Relaxed crystal structures

Ca4Bi3 (I-43d), relaxed in r2SCAN+rVV10:
{"group": "I-43d", "cell": {"a": 9.592}, "sites": [["Ca", "16c", 0.0741, 0.0741, 0.0741], ["Bi", "12a", 0.375, 0, 0.25]]}

Tb4Bi3 (I-43d), relaxed in r2SCAN+rVV10:
{"group": "I-43d", "cell": {"a": 9.363}, "sites": [["Tb", "16c", 0.0729, 0.0729, 0.0729], ["Bi", "12a", 0.375, 0, 0.25]]}

Th4Bi3 (I-43d), relaxed in r2SCAN+rVV10:
{"group": "I-43d", "cell": {"a": 9.69}, "sites": [["Th", "16c", 0.0763, 0.0763, 0.0763], ["Bi", "12a", 0.375, 0, 0.25]]}

Pr4Bi3 (I-43d), relaxed in r2SCAN+rVV10:
{"group": "I-43d", "cell": {"a": 9.726}, "sites": [["Pr", "16c", 0.0707, 0.0707, 0.0707], ["Bi", "12a", 0.375, 0, 0.25]]}
